Relaxed surfaces of Sc3MgCu8 (P3m1)

Miller indices refer to the conventional cell with roughly a = 5.1 Å, c = 8.1 Å. A slab's termination, or an adsorbate's site, needn't be the most stable one. Unless it was free, the lattice is the bulk crystal's, which may come from another functional.

A (10-10) slab (16 Cu, 2 Mg and 6 Sc atoms), relaxed in r2SCAN with the first 12 atoms held:
24
Lattice="4.9862 0 0 0 8.1012 0 0 0 22.1242" pbc="T T F"
Cu 0 5.684 6.248
Mg 2.493 7.308 6.2
Sc 2.493 4.167 6.285
Cu 1.297 1.615 7.043
Cu 3.689 1.615 7.043
Cu 0 3.619 7.602
Cu 0 7.672 7.63
Cu 1.254 5.639 8.373
Cu 3.732 5.639 8.373
Cu 0 1.597 9.106
Sc 2.493 3.099 9.088
Sc 2.493 8.087 9.088
Sc 0 4.191 10.49
Cu 2.493 5.637 10.482
Mg 0 7.221 10.484
Cu 1.207 1.604 11.253
Cu 3.779 1.604 11.253
Cu 2.493 3.602 11.969
Cu 2.493 7.66 11.961
Cu 1.207 5.641 12.564
Cu 3.779 5.641 12.564
Sc 0 8.062 13.312
Cu 2.493 1.578 13.36
Sc 0 3.201 13.369

A (10-10) slab (16 Cu, 2 Mg and 6 Sc atoms), relaxed in r2SCAN with the first 12 atoms held:
24
Lattice="4.9862 0 0 0 8.1012 0 0 0 22.1242" pbc="T T F"
Sc 0 3.19 6.237
Cu 2.493 1.575 6.256
Sc 0 8.071 6.287
Cu 1.207 5.64 7.025
Cu 3.779 5.64 7.025
Cu 2.493 3.601 7.641
Cu 2.493 7.656 7.643
Cu 1.231 1.597 8.387
Cu 3.755 1.597 8.387
Sc 0 4.205 9.097
Cu 2.493 5.639 9.106
Mg 0 7.223 9.097
Cu 0 1.597 10.483
Sc 2.493 3.085 10.489
Sc 2.493 8.082 10.542
Cu 1.264 5.616 11.248
Cu 3.722 5.616 11.248
Cu 0 3.601 12.005
Cu 0 7.653 11.977
Cu 1.295 1.597 12.556
Cu 3.691 1.597 12.556
Sc 2.493 4.136 13.315
Cu 0 5.66 13.362
Mg 2.493 7.283 13.408

A (10-10) slab with S added as an adsorbate (32 Cu, 4 Mg, 1 S and 12 Sc atoms), relaxed in r2SCAN with the first 24 atoms held:
49
Lattice="4.9862 8.1012 0 -4.9862 8.1012 0 0 0 22.1242" pbc="T T F"
Cu 0 5.684 6.248
Mg -2.493 7.308 6.2
Mg 2.493 7.308 6.2
Cu 0 13.785 6.248
Sc -2.493 4.167 6.285
Sc 2.493 4.167 6.285
Cu -3.689 9.716 7.043
Cu -1.297 9.716 7.043
Cu 1.297 9.716 7.043
Cu 3.689 9.716 7.043
Cu 0 3.619 7.602
Cu 0 7.672 7.63
Cu 0 11.72 7.602
Cu 0 15.774 7.63
Cu -1.254 5.639 8.373
Cu 1.254 5.639 8.373
Cu -1.254 13.74 8.373
Cu 1.254 13.74 8.373
Cu 0 1.597 9.106
Sc -2.493 8.087 9.088
Sc 2.493 8.087 9.088
Cu 0 9.698 9.106
Sc -2.493 11.2 9.088
Sc 2.493 11.2 9.088
Sc 0.015 4.177 10.517
Cu -2.484 5.632 10.475
Cu 2.496 5.642 10.476
Mg 0.002 7.21 10.472
Sc 0.004 12.319 10.466
Mg 0.003 15.349 10.512
Cu -3.759 9.7 11.237
Cu 1.216 9.699 11.19
Cu -1.217 9.7 11.297
Cu 3.802 9.701 11.293
Cu -2.485 7.662 11.939
Cu -2.489 11.693 11.941
Cu 2.502 7.653 11.96
Cu 2.5 11.698 11.958
Cu -1.207 5.649 12.561
Cu 1.218 5.629 12.564
Cu -1.202 13.726 12.554
Cu 1.221 13.74 12.554
Sc 0.019 8.043 13.293
Cu 2.374 9.673 13.324
Sc 0.035 11.304 13.336
Cu -2.403 9.672 13.443
Sc 0.024 16.132 13.397
Sc -0.019 3.22 13.472
S 0.916 1.557 15.007

A (10-10) slab with S added as an adsorbate (32 Cu, 4 Mg, 1 S and 12 Sc atoms), relaxed in r2SCAN with the first 24 atoms held:
49
Lattice="4.9862 8.1012 0 -4.9862 8.1012 0 0 0 22.1242" pbc="T T F"
Cu 0 5.684 6.248
Mg -2.493 7.308 6.2
Mg 2.493 7.308 6.2
Cu 0 13.785 6.248
Sc -2.493 4.167 6.285
Sc 2.493 4.167 6.285
Cu -3.689 9.716 7.043
Cu -1.297 9.716 7.043
Cu 1.297 9.716 7.043
Cu 3.689 9.716 7.043
Cu 0 3.619 7.602
Cu 0 7.672 7.63
Cu 0 11.72 7.602
Cu 0 15.774 7.63
Cu -1.254 5.639 8.373
Cu 1.254 5.639 8.373
Cu -1.254 13.74 8.373
Cu 1.254 13.74 8.373
Cu 0 1.597 9.106
Sc -2.493 8.087 9.088
Sc 2.493 8.087 9.088
Cu 0 9.698 9.106
Sc -2.493 11.2 9.088
Sc 2.493 11.2 9.088
Sc 0 4.21 10.467
Cu -2.496 5.633 10.475
Cu 2.496 5.633 10.475
Mg 0 7.237 10.491
Sc 0 12.286 10.501
Mg 0 15.317 10.479
Cu -3.767 9.7 11.252
Cu -1.206 9.699 11.263
Cu 1.206 9.699 11.263
Cu 3.767 9.7 11.252
Cu -2.485 7.663 11.957
Cu 2.485 7.663 11.957
Cu -2.48 11.688 11.968
Cu 2.48 11.688 11.968
Cu -1.214 5.618 12.549
Cu 1.214 5.618 12.549
Cu -1.215 13.755 12.556
Cu 1.215 13.755 12.556
Sc 0 3.208 13.344
Sc 0 16.14 13.305
Sc 0 8.004 13.361
Cu -2.576 9.671 13.399
Cu 2.576 9.671 13.399
Sc 0 11.359 13.454
S 0 9.636 15.113

A (0001) slab (16 Cu, 2 Mg and 6 Sc atoms), relaxed in r2SCAN with the first 12 atoms held:
24
Lattice="4.9862 0 0 -2.4931 4.3182 0 0 0 29.4912" pbc="T T F"
Cu -1.219 2.175 6.314
Cu 1.219 2.175 6.314
Cu 0 4.286 6.314
Sc 0 0 7.631
Cu 2.493 1.439 8.232
Sc 0 2.879 8.826
Cu 1.239 0.715 10.242
Cu 3.747 0.715 10.242
Cu 2.493 2.888 10.242
Mg 0 2.879 11.826
Cu 2.493 1.439 12.26
Sc 0 0 12.69
Cu -1.233 2.167 14.297
Cu 1.233 2.167 14.297
Cu 0 4.303 14.297
Sc 0 0 15.801
Cu 2.493 1.439 16.304
Sc 0 2.879 16.874
Cu 1.237 0.714 18.342
Cu 3.749 0.714 18.342
Cu 2.493 2.89 18.342
Mg 0 2.879 19.887
Cu 2.493 1.439 20.368
Sc 0 0 20.701

A (0001) slab with S added as an adsorbate (48 Cu, 6 Mg, 1 S and 18 Sc atoms), relaxed in r2SCAN with the first 36 atoms held:
73
Lattice="0 8.6364 0 -7.4793 4.3182 0 0 0 29.4912" pbc="T T F"
Cu -3.767 2.175 6.314
Cu -1.219 2.175 6.314
Cu -4.986 4.286 6.314
Cu 0 4.286 6.314
Cu -6.261 6.493 6.314
Cu -3.712 6.493 6.314
Cu -1.274 6.493 6.314
Cu -2.493 8.604 6.314
Cu -6.205 10.812 6.314
Sc 0 0 7.631
Sc -2.493 4.318 7.631
Sc -4.986 8.636 7.631
Cu -2.493 1.439 8.232
Cu -4.986 5.758 8.232
Cu 0 5.758 8.232
Sc -4.986 2.879 8.826
Sc 0 2.879 8.826
Sc -2.493 7.197 8.826
Cu -1.239 0.715 10.242
Cu -2.493 2.888 10.242
Cu -6.24 5.033 10.242
Cu -3.732 5.033 10.242
Cu -1.254 5.033 10.242
Cu -4.986 7.206 10.242
Cu 0 7.206 10.242
Cu -6.225 9.352 10.242
Cu -3.747 9.352 10.242
Mg -4.986 2.879 11.826
Mg 0 2.879 11.826
Mg -2.493 7.197 11.826
Cu -2.493 1.439 12.26
Cu -4.986 5.758 12.26
Cu 0 5.758 12.26
Sc 0 0 12.69
Sc -2.493 4.318 12.69
Sc -4.986 8.636 12.69
Cu -1.235 2.172 14.3
Cu -4.986 4.304 14.294
Cu -0.002 4.311 14.307
Cu -6.247 6.493 14.293
Cu -3.725 6.493 14.293
Cu -1.258 6.49 14.3
Cu -2.491 8.629 14.307
Cu -6.221 10.799 14.3
Cu -3.752 10.799 14.3
Sc -7.464 4.338 15.801
Sc -2.508 4.338 15.801
Sc -4.986 8.606 15.831
Cu -2.489 1.45 16.318
Cu -4.986 5.762 16.299
Cu -0.004 5.768 16.318
Sc -4.986 11.508 16.822
Sc -0.033 2.889 16.877
Sc -2.46 7.207 16.877
Cu -1.21 0.701 18.335
Cu -6.231 5.035 18.343
Cu -3.741 5.035 18.343
Cu -1.283 5.019 18.335
Cu -6.23 9.338 18.345
Cu -3.742 9.338 18.345
Cu -2.515 2.885 18.378
Cu -4.986 7.198 18.359
Cu -7.458 11.522 18.378
Mg -4.986 11.444 19.749
Mg -0.045 2.872 19.91
Mg -2.448 7.19 19.91
Cu -0.06 5.681 20.348
Cu -2.434 9.999 20.348
Cu -4.986 5.908 20.406
Sc -4.986 8.616 20.687
Sc -7.338 4.274 20.79
Sc -2.635 4.274 20.79
S -4.986 4.149 21.873

A (0001) slab with S added as an adsorbate (48 Cu, 6 Mg, 1 S and 18 Sc atoms), relaxed in r2SCAN with the first 36 atoms held:
73
Lattice="0 8.6364 0 -7.4793 4.3182 0 0 0 29.4912" pbc="T T F"
Cu -3.767 2.175 6.314
Cu -1.219 2.175 6.314
Cu -4.986 4.286 6.314
Cu 0 4.286 6.314
Cu -6.261 6.493 6.314
Cu -3.712 6.493 6.314
Cu -1.274 6.493 6.314
Cu -2.493 8.604 6.314
Cu -6.205 10.812 6.314
Sc 0 0 7.631
Sc -2.493 4.318 7.631
Sc -4.986 8.636 7.631
Cu -2.493 1.439 8.232
Cu -4.986 5.758 8.232
Cu 0 5.758 8.232
Sc -4.986 2.879 8.826
Sc 0 2.879 8.826
Sc -2.493 7.197 8.826
Cu -1.239 0.715 10.242
Cu -2.493 2.888 10.242
Cu -6.24 5.033 10.242
Cu -3.732 5.033 10.242
Cu -1.254 5.033 10.242
Cu -4.986 7.206 10.242
Cu 0 7.206 10.242
Cu -6.225 9.352 10.242
Cu -3.747 9.352 10.242
Mg -4.986 2.879 11.826
Mg 0 2.879 11.826
Mg -2.493 7.197 11.826
Cu -2.493 1.439 12.26
Cu -4.986 5.758 12.26
Cu 0 5.758 12.26
Sc 0 0 12.69
Sc -2.493 4.318 12.69
Sc -4.986 8.636 12.69
Cu -1.242 2.161 14.289
Cu -4.983 4.301 14.303
Cu 0 4.311 14.288
Cu -6.237 6.479 14.289
Cu -3.724 6.478 14.305
Cu -1.256 6.486 14.306
Cu -2.496 8.619 14.303
Cu -6.223 10.804 14.306
Cu -3.755 10.796 14.305
Sc -2.533 4.33 15.822
Sc -4.947 8.648 15.822
Sc 0 8.603 15.823
Cu -4.98 5.75 16.322
Cu 0 5.762 16.322
Cu -2.499 10.068 16.322
Sc 0 2.884 16.672
Sc -2.487 7.189 16.922
Sc -4.992 11.507 16.922
Cu -3.677 4.995 18.34
Cu 0 7.264 18.341
Cu -3.802 9.314 18.34
Cu -2.494 2.861 18.376
Cu -6.223 5.038 18.374
Cu -1.237 5.037 18.376
Cu -4.985 7.179 18.376
Cu -6.243 9.355 18.376
Cu -1.256 9.356 18.374
Mg 0 2.87 19.439
Mg -2.495 7.19 20.03
Mg -4.985 11.508 20.03
Cu -4.79 5.636 20.357
Cu 0 5.978 20.356
Cu -2.689 9.954 20.357
Sc 0 0.345 20.822
Sc -2.183 4.133 20.825
Sc -5.297 8.451 20.825
S 0 2.869 21.856

A (10-10) slab with Cl added as an adsorbate (1 Cl, 32 Cu, 4 Mg and 12 Sc atoms), relaxed in r2SCAN with the first 24 atoms held:
49
Lattice="4.9862 8.1012 0 -4.9862 8.1012 0 0 0 22.1242" pbc="T T F"
Cu 0 5.684 6.248
Mg -2.493 7.308 6.2
Mg 2.493 7.308 6.2
Cu 0 13.785 6.248
Sc -2.493 4.167 6.285
Sc 2.493 4.167 6.285
Cu -3.689 9.716 7.043
Cu -1.297 9.716 7.043
Cu 1.297 9.716 7.043
Cu 3.689 9.716 7.043
Cu 0 3.619 7.602
Cu 0 7.672 7.63
Cu 0 11.72 7.602
Cu 0 15.774 7.63
Cu -1.254 5.639 8.373
Cu 1.254 5.639 8.373
Cu -1.254 13.74 8.373
Cu 1.254 13.74 8.373
Cu 0 1.597 9.106
Sc -2.493 8.087 9.088
Sc 2.493 8.087 9.088
Cu 0 9.698 9.106
Sc -2.493 11.2 9.088
Sc 2.493 11.2 9.088
Sc 0 4.214 10.471
Cu -2.496 5.635 10.48
Cu 2.496 5.635 10.48
Mg 0 7.244 10.496
Sc 0 12.284 10.504
Mg 0 15.309 10.481
Cu -3.776 9.702 11.202
Cu 3.776 9.702 11.202
Cu -1.204 9.699 11.298
Cu 1.204 9.699 11.298
Cu -2.492 7.657 11.965
Cu 2.492 7.657 11.965
Cu -2.488 11.694 11.972
Cu 2.488 11.694 11.972
Cu -1.211 5.643 12.562
Cu 1.211 5.643 12.562
Cu -1.211 13.729 12.57
Cu 1.211 13.729 12.57
Cu -2.672 9.676 13.338
Cu 2.672 9.676 13.338
Sc 0 16.137 13.307
Sc 0 3.227 13.356
Sc 0 8.025 13.353
Sc 0 11.322 13.429
Cl 0 9.626 15.301

A (10-10) slab with Cl added as an adsorbate (1 Cl, 32 Cu, 4 Mg and 12 Sc atoms), relaxed in r2SCAN with the first 24 atoms held:
49
Lattice="4.9862 8.1012 0 -4.9862 8.1012 0 0 0 22.1242" pbc="T T F"
Sc 0 3.19 6.237
Sc 0 11.291 6.237
Sc 0 8.071 6.287
Cu -2.493 9.676 6.256
Cu 2.493 9.676 6.256
Sc 0 16.172 6.287
Cu -1.207 5.64 7.025
Cu 1.207 5.64 7.025
Cu -1.207 13.741 7.025
Cu 1.207 13.741 7.025
Cu -2.493 7.656 7.643
Cu 2.493 7.656 7.643
Cu -2.493 11.702 7.641
Cu 2.493 11.702 7.641
Cu -3.755 9.698 8.387
Cu -1.231 9.698 8.387
Cu 1.231 9.698 8.387
Cu 3.755 9.698 8.387
Sc 0 4.205 9.097
Cu -2.493 5.639 9.106
Cu 2.493 5.639 9.106
Mg 0 7.223 9.097
Sc 0 12.307 9.097
Mg 0 15.325 9.097
Cu 0.004 1.6 10.48
Sc -2.493 8.109 10.518
Cu -0.004 9.701 10.48
Sc -2.493 11.187 10.498
Sc 2.493 11.163 10.457
Sc 2.493 8.056 10.58
Cu -1.261 5.612 11.201
Cu 1.261 13.713 11.201
Cu 1.27 5.618 11.298
Cu -1.27 13.719 11.298
Cu 0.002 3.596 12.005
Cu -0.004 7.649 11.973
Cu -0.002 11.698 12.005
Cu 0.004 15.75 11.973
Cu -3.69 9.7 12.563
Cu -1.296 9.7 12.563
Cu 1.292 9.685 12.554
Cu 3.695 9.685 12.554
Sc -2.493 4.094 13.294
Cu -0.167 5.643 13.337
Cu 0.167 13.744 13.337
Sc 2.493 4.142 13.376
Mg -2.493 7.276 13.407
Mg 2.493 7.326 13.446
Cl 2.493 5.714 15.321

A (10-10) slab with OH added as an adsorbate (32 Cu, 1 H, 4 Mg, 1 O and 12 Sc atoms), relaxed in r2SCAN with the first 24 atoms held:
50
Lattice="4.9862 8.1012 0 -4.9862 8.1012 0 0 0 22.1242" pbc="T T F"
Cu 0 5.684 6.248
Mg -2.493 7.308 6.2
Mg 2.493 7.308 6.2
Cu 0 13.785 6.248
Sc -2.493 4.167 6.285
Sc 2.493 4.167 6.285
Cu -3.689 9.716 7.043
Cu -1.297 9.716 7.043
Cu 1.297 9.716 7.043
Cu 3.689 9.716 7.043
Cu 0 3.619 7.602
Cu 0 7.672 7.63
Cu 0 11.72 7.602
Cu 0 15.774 7.63
Cu -1.254 5.639 8.373
Cu 1.254 5.639 8.373
Cu -1.254 13.74 8.373
Cu 1.254 13.74 8.373
Cu 0 1.597 9.106
Sc -2.493 8.087 9.088
Sc 2.493 8.087 9.088
Cu 0 9.698 9.106
Sc -2.493 11.2 9.088
Sc 2.493 11.2 9.088
Sc -0.003 4.179 10.52
Cu -2.488 5.633 10.489
Cu 2.489 5.637 10.488
Mg 0 7.204 10.484
Sc -0.001 12.321 10.479
Mg 0 15.348 10.506
Cu -1.202 9.704 11.191
Cu 1.213 9.703 11.183
Cu -3.786 9.702 11.298
Cu 3.767 9.699 11.274
Cu -2.488 7.658 11.968
Cu 2.494 7.665 11.974
Cu -2.49 11.698 11.977
Cu 2.497 11.691 11.984
Cu -1.209 5.621 12.589
Cu 1.213 5.63 12.583
Cu 1.213 13.746 12.573
Cu -1.206 13.757 12.576
Sc 0 8.046 13.314
Cu -2.297 9.68 13.326
Cu 2.252 9.68 13.349
Sc 0.011 3.169 13.443
Sc -0.001 11.328 13.373
Sc 0.008 16.178 13.362
O -0.177 1.54 14.732
H -0.891 1.516 15.384

A (10-10) slab with OH added as an adsorbate (32 Cu, 1 H, 4 Mg, 1 O and 12 Sc atoms), relaxed in r2SCAN with the first 24 atoms held:
50
Lattice="4.9862 8.1012 0 -4.9862 8.1012 0 0 0 22.1242" pbc="T T F"
Sc 0 3.19 6.237
Sc 0 11.291 6.237
Sc 0 8.071 6.287
Cu -2.493 9.676 6.256
Cu 2.493 9.676 6.256
Sc 0 16.172 6.287
Cu -1.207 5.64 7.025
Cu 1.207 5.64 7.025
Cu -1.207 13.741 7.025
Cu 1.207 13.741 7.025
Cu -2.493 7.656 7.643
Cu 2.493 7.656 7.643
Cu -2.493 11.702 7.641
Cu 2.493 11.702 7.641
Cu -3.755 9.698 8.387
Cu -1.231 9.698 8.387
Cu 1.231 9.698 8.387
Cu 3.755 9.698 8.387
Sc 0 4.205 9.097
Cu -2.493 5.639 9.106
Cu 2.493 5.639 9.106
Mg 0 7.223 9.097
Sc 0 12.307 9.097
Mg 0 15.325 9.097
Cu -0.005 1.605 10.488
Sc 2.497 8.116 10.519
Cu 0.006 9.707 10.486
Sc -2.492 11.165 10.46
Sc 2.493 11.196 10.513
Sc -2.494 8.06 10.59
Cu 1.262 5.616 11.189
Cu -1.263 13.715 11.19
Cu -1.257 5.624 11.276
Cu 1.271 13.725 11.301
Cu -0.004 3.6 12.017
Cu 0.007 7.652 11.978
Cu -0.001 11.699 12.016
Cu -0.008 15.753 11.982
Cu -3.695 9.683 12.566
Cu -1.293 9.677 12.565
Cu 1.295 9.705 12.579
Cu 3.688 9.708 12.583
Sc 2.492 4.091 13.306
Cu 0.212 5.639 13.339
Cu -0.201 13.744 13.334
Sc -2.489 4.206 13.393
Mg 2.49 7.272 13.424
Mg -2.503 7.296 13.47
O -2.388 5.742 14.747
H -1.896 5.758 15.573

A (0001) slab with Cl added as an adsorbate (1 Cl, 48 Cu, 6 Mg and 18 Sc atoms), relaxed in r2SCAN with the first 36 atoms held:
73
Lattice="0 8.6364 0 -7.4793 4.3182 0 0 0 29.4912" pbc="T T F"
Cu -3.767 2.175 6.314
Cu -1.219 2.175 6.314
Cu -4.986 4.286 6.314
Cu 0 4.286 6.314
Cu -6.261 6.493 6.314
Cu -3.712 6.493 6.314
Cu -1.274 6.493 6.314
Cu -2.493 8.604 6.314
Cu -6.205 10.812 6.314
Sc 0 0 7.631
Sc -2.493 4.318 7.631
Sc -4.986 8.636 7.631
Cu -2.493 1.439 8.232
Cu -4.986 5.758 8.232
Cu 0 5.758 8.232
Sc -4.986 2.879 8.826
Sc 0 2.879 8.826
Sc -2.493 7.197 8.826
Cu -1.239 0.715 10.242
Cu -2.493 2.888 10.242
Cu -6.24 5.033 10.242
Cu -3.732 5.033 10.242
Cu -1.254 5.033 10.242
Cu -4.986 7.206 10.242
Cu 0 7.206 10.242
Cu -6.225 9.352 10.242
Cu -3.747 9.352 10.242
Mg -4.986 2.879 11.826
Mg 0 2.879 11.826
Mg -2.493 7.197 11.826
Cu -2.493 1.439 12.26
Cu -4.986 5.758 12.26
Cu 0 5.758 12.26
Sc 0 0 12.69
Sc -2.493 4.318 12.69
Sc -4.986 8.636 12.69
Cu -1.236 2.175 14.302
Cu -4.986 4.307 14.294
Cu -0.002 4.311 14.305
Cu -6.245 6.495 14.296
Cu -3.727 6.495 14.296
Cu -1.257 6.493 14.302
Cu -2.491 8.629 14.305
Cu -6.221 10.801 14.299
Cu -3.751 10.801 14.299
Sc -7.463 4.345 15.8
Sc -2.509 4.345 15.8
Sc -4.986 8.609 15.841
Cu -2.492 1.451 16.314
Cu -4.986 5.754 16.304
Cu -0.001 5.769 16.314
Sc -4.986 2.89 16.814
Sc -0.045 2.888 16.875
Sc -2.449 7.206 16.875
Cu -1.214 0.709 18.339
Cu -1.279 5.027 18.339
Cu -4.986 7.21 18.326
Cu -6.235 9.34 18.341
Cu -3.738 9.34 18.341
Cu -2.51 2.891 18.369
Cu -6.227 5.035 18.371
Cu -3.746 5.035 18.371
Cu -7.463 11.527 18.369
Mg -4.986 11.463 19.746
Mg -0.027 2.887 19.909
Mg -2.466 7.205 19.909
Cu -0.042 5.72 20.357
Cu -4.986 5.935 20.384
Cu -2.451 10.039 20.357
Sc -7.42 4.314 20.737
Sc -2.553 4.314 20.737
Sc -4.986 8.642 20.689
Cl -4.986 4.082 22.072

A (0001) slab with Cl added as an adsorbate (1 Cl, 48 Cu, 6 Mg and 18 Sc atoms), relaxed in r2SCAN with the first 36 atoms held:
73
Lattice="0 8.6364 0 -7.4793 4.3182 0 0 0 29.4912" pbc="T T F"
Cu -3.767 2.175 6.314
Cu -1.219 2.175 6.314
Cu -4.986 4.286 6.314
Cu 0 4.286 6.314
Cu -6.261 6.493 6.314
Cu -3.712 6.493 6.314
Cu -1.274 6.493 6.314
Cu -2.493 8.604 6.314
Cu -6.205 10.812 6.314
Sc 0 0 7.631
Sc -2.493 4.318 7.631
Sc -4.986 8.636 7.631
Cu -2.493 1.439 8.232
Cu -4.986 5.758 8.232
Cu 0 5.758 8.232
Sc -4.986 2.879 8.826
Sc 0 2.879 8.826
Sc -2.493 7.197 8.826
Cu -1.239 0.715 10.242
Cu -2.493 2.888 10.242
Cu -6.24 5.033 10.242
Cu -3.732 5.033 10.242
Cu -1.254 5.033 10.242
Cu -4.986 7.206 10.242
Cu 0 7.206 10.242
Cu -6.225 9.352 10.242
Cu -3.747 9.352 10.242
Mg -4.986 2.879 11.826
Mg 0 2.879 11.826
Mg -2.493 7.197 11.826
Cu -2.493 1.439 12.26
Cu -4.986 5.758 12.26
Cu 0 5.758 12.26
Sc 0 0 12.69
Sc -2.493 4.318 12.69
Sc -4.986 8.636 12.69
Cu -1.235 2.166 14.298
Cu -4.985 4.301 14.301
Cu 0 4.306 14.301
Cu -6.244 6.485 14.298
Cu -3.726 6.478 14.303
Cu -1.257 6.484 14.303
Cu -2.494 8.62 14.301
Cu -6.222 10.802 14.303
Cu -3.753 10.796 14.303
Sc 0 0.003 15.81
Sc -2.505 4.31 15.81
Sc -4.974 8.628 15.81
Cu -2.479 1.44 16.313
Cu -5 5.758 16.313
Cu 0 5.753 16.317
Sc 0 2.874 16.836
Sc -2.475 7.192 16.877
Sc -5.005 11.51 16.877
Cu -3.711 5.012 18.291
Cu 0 7.231 18.338
Cu -3.769 9.33 18.291
Cu -1.239 0.728 18.39
Cu -2.485 2.884 18.367
Cu -6.24 5.046 18.39
Cu -1.253 5.04 18.36
Cu -4.994 7.203 18.367
Cu -6.226 9.359 18.36
Mg 0 2.884 19.788
Mg -4.996 2.895 19.905
Mg -2.483 7.213 19.905
Cu -4.841 5.722 20.329
Cu -2.638 10.04 20.329
Cu 0 5.804 20.357
Sc -2.493 4.335 20.707
Sc -4.987 8.654 20.707
Sc 0 0.034 20.776
Cl 0 2.091 22.236

A (0001) slab with Cl added as an adsorbate (1 Cl, 48 Cu, 6 Mg and 18 Sc atoms), relaxed in r2SCAN with the first 36 atoms held:
73
Lattice="0 8.6364 0 -7.4793 4.3182 0 0 0 29.4912" pbc="T T F"
Cu -3.767 2.175 6.314
Cu -1.219 2.175 6.314
Cu -4.986 4.286 6.314
Cu 0 4.286 6.314
Cu -6.261 6.493 6.314
Cu -3.712 6.493 6.314
Cu -1.274 6.493 6.314
Cu -2.493 8.604 6.314
Cu -6.205 10.812 6.314
Sc 0 0 7.631
Sc -2.493 4.318 7.631
Sc -4.986 8.636 7.631
Cu -2.493 1.439 8.232
Cu -4.986 5.758 8.232
Cu 0 5.758 8.232
Sc -4.986 2.879 8.826
Sc 0 2.879 8.826
Sc -2.493 7.197 8.826
Cu -1.239 0.715 10.242
Cu -2.493 2.888 10.242
Cu -6.24 5.033 10.242
Cu -3.732 5.033 10.242
Cu -1.254 5.033 10.242
Cu -4.986 7.206 10.242
Cu 0 7.206 10.242
Cu -6.225 9.352 10.242
Cu -3.747 9.352 10.242
Mg -4.986 2.879 11.826
Mg 0 2.879 11.826
Mg -2.493 7.197 11.826
Cu -2.493 1.439 12.26
Cu -4.986 5.758 12.26
Cu 0 5.758 12.26
Sc 0 0 12.69
Sc -2.493 4.318 12.69
Sc -4.986 8.636 12.69
Cu -3.749 2.164 14.306
Cu -1.234 2.166 14.3
Cu -4.987 4.303 14.3
Cu 0 4.307 14.306
Cu -6.246 6.484 14.3
Cu -3.73 6.482 14.306
Cu -1.259 6.485 14.301
Cu -2.493 8.621 14.3
Cu -6.22 10.803 14.301
Sc 0 0 15.825
Sc -2.494 4.317 15.813
Sc -4.986 8.635 15.813
Cu -2.483 1.433 16.315
Cu -4.996 5.751 16.315
Cu 0 5.769 16.316
Sc 0 2.874 16.864
Sc -2.488 7.198 16.864
Sc -4.991 11.517 16.864
Cu -2.49 2.892 18.333
Cu -3.729 5.027 18.333
Cu -1.26 5.032 18.333
Cu -4.989 7.21 18.333
Cu -3.75 9.346 18.333
Cu -6.219 9.35 18.333
Cu -6.249 5.027 18.375
Cu 0 7.215 18.376
Cu -1.23 9.345 18.375
Mg 0 2.853 19.865
Mg -2.472 7.208 19.865
Mg -5.007 11.526 19.865
Cu 0 5.718 20.344
Cu -4.954 5.775 20.344
Cu -2.525 10.093 20.344
Sc -2.493 4.316 20.697
Sc -4.986 8.635 20.697
Sc 0 8.635 21
Cl 0 8.615 23.298

A (0001) slab with OH added as an adsorbate (48 Cu, 1 H, 6 Mg, 1 O and 18 Sc atoms), relaxed in r2SCAN with the first 36 atoms held:
74
Lattice="0 8.6364 0 -7.4793 4.3182 0 0 0 29.4912" pbc="T T F"
Cu -3.767 2.175 6.314
Cu -1.219 2.175 6.314
Cu -4.986 4.286 6.314
Cu 0 4.286 6.314
Cu -6.261 6.493 6.314
Cu -3.712 6.493 6.314
Cu -1.274 6.493 6.314
Cu -2.493 8.604 6.314
Cu -6.205 10.812 6.314
Sc 0 0 7.631
Sc -2.493 4.318 7.631
Sc -4.986 8.636 7.631
Cu -2.493 1.439 8.232
Cu -4.986 5.758 8.232
Cu 0 5.758 8.232
Sc -4.986 2.879 8.826
Sc 0 2.879 8.826
Sc -2.493 7.197 8.826
Cu -1.239 0.715 10.242
Cu -2.493 2.888 10.242
Cu -6.24 5.033 10.242
Cu -3.732 5.033 10.242
Cu -1.254 5.033 10.242
Cu -4.986 7.206 10.242
Cu 0 7.206 10.242
Cu -6.225 9.352 10.242
Cu -3.747 9.352 10.242
Mg -4.986 2.879 11.826
Mg 0 2.879 11.826
Mg -2.493 7.197 11.826
Cu -2.493 1.439 12.26
Cu -4.986 5.758 12.26
Cu 0 5.758 12.26
Sc 0 0 12.69
Sc -2.493 4.318 12.69
Sc -4.986 8.636 12.69
Cu -3.749 2.164 14.307
Cu -1.233 2.166 14.301
Cu -4.987 4.303 14.301
Cu 0 4.308 14.307
Cu -6.246 6.485 14.301
Cu -3.731 6.483 14.307
Cu -1.259 6.486 14.301
Cu -2.493 8.621 14.301
Cu -6.22 10.804 14.301
Sc 0 0.001 15.827
Sc -2.494 4.319 15.809
Sc -4.986 8.637 15.809
Cu -2.479 1.432 16.315
Cu -5 5.75 16.315
Cu 0 5.774 16.315
Sc -4.989 2.881 16.869
Sc 0 2.876 16.869
Sc -2.49 7.199 16.869
Cu -2.49 2.892 18.329
Cu -3.73 5.03 18.329
Cu -1.259 5.035 18.329
Cu -4.989 7.21 18.329
Cu -3.749 9.348 18.329
Cu -6.22 9.353 18.329
Cu -1.229 0.711 18.383
Cu -6.25 5.029 18.383
Cu 0 7.218 18.383
Mg 0 2.843 19.871
Mg -5.018 2.898 19.872
Mg -2.461 7.216 19.872
Cu -2.533 1.463 20.349
Cu 0 5.713 20.349
Cu -4.947 5.781 20.349
Sc -2.493 4.319 20.675
Sc -4.987 8.638 20.675
Sc 0 0.001 21.093
O 0 0.003 22.936
H 0 0.002 23.89
